Relaxed crystal structures

BaMnPF (P4/nmm), relaxed in r2SCAN+rVV10:
{"group": "P4/nmm", "origin": 2, "cell": {"a": 4.144, "c": 9.462}, "sites": [["Ba", "2c", 0.25, 0.25, 0.3326], ["Mn", "2a", 0.75, 0.25, 0], ["P", "2c", 0.25, 0.25, 0.8582], ["F", "2b", 0.75, 0.25, 0.5]]}

BaMnOS (Cmcm), relaxed in r2SCAN+rVV10:
{"group": "Cmcm", "cell": {"a": 4.051, "b": 12.819, "c": 6.105}, "sites": [["Ba", "4c", 0, 0.3892, 0.25], ["Mn", "4c", 0, 0.0976, 0.25], ["S", "4c", 0, 0.6938, 0.25], ["O", "4a", 0, 0, 0]]}

BaCoOS (Cmcm), relaxed in r2SCAN+rVV10:
{"group": "Cmcm", "cell": {"a": 3.943, "b": 12.623, "c": 6.053}, "sites": [["Ba", "4c", 0, 0.3866, 0.25], ["Co", "4c", 0, 0.0949, 0.25], ["S", "4c", 0, 0.6887, 0.25], ["O", "4a", 0, 0, 0]]}

BaFeON (I212121), relaxed in r2SCAN+rVV10:
{"group": "I2_12_12_1", "cell": {"a": 5.821, "b": 5.735, "c": 7.562}, "sites": [["Ba", "4c", 0, 0.25, 0.6164], ["Fe", "4c", 0, 0.25, 0.1339], ["N", "4a", 0.1363, 0, 0.25], ["O", "4b", 0.25, 0.3938, 0]]}

BaFeON (P31), relaxed in r2SCAN+rVV10:
{"group": "P3_1", "cell": {"a": 5.853, "c": 6.689}, "sites": [["Ba", "3a", 0.3458, -0.0046, 0.8333], ["Fe", "3a", 0.443, 0.0187, 0.3383], ["N", "3a", 0.443, 0.2868, 0.1946], ["O", "3a", 0.2857, 0.4385, 0.801]]}

BaCoON (P31), relaxed in r2SCAN+rVV10:
{"group": "P3_1", "cell": {"a": 5.829, "c": 6.636}, "sites": [["Ba", "3a", 0.3381, -0.0142, 0.8333], ["Co", "3a", 0.4518, 0.0367, 0.3433], ["N", "3a", 0.4512, 0.2881, 0.1954], ["O", "3a", 0.2886, 0.4511, 0.7995]]}

BaMnON (P31), relaxed in r2SCAN+rVV10:
{"group": "P3_1", "cell": {"a": 5.849, "c": 6.828}, "sites": [["Ba", "3a", 0.3444, -0.0032, 0.8333], ["Mn", "3a", 0.4276, 0.0164, 0.3385], ["N", "3a", 0.4503, 0.2987, 0.1977], ["O", "3a", 0.2989, 0.4548, 0.7994]]}

BaFeNS (Cmcm), relaxed in r2SCAN+rVV10:
{"group": "Cmcm", "cell": {"a": 3.939, "b": 13.051, "c": 6.034}, "sites": [["Ba", "4c", 0, 0.3785, 0.25], ["Fe", "4c", 0, 0.0786, 0.25], ["S", "4c", 0, 0.6796, 0.25], ["N", "4a", 0, 0, 0]]}

BaFeON (Cmcm), relaxed in r2SCAN+rVV10:
{"group": "Cmcm", "cell": {"a": 3.46, "b": 12.228, "c": 5.805}, "sites": [["Ba", "4c", 0, 0.36, 0.25], ["Fe", "4c", 0, 0.0894, 0.25], ["O", "4c", 0, 0.6767, 0.25], ["N", "4a", 0, 0, 0]]}
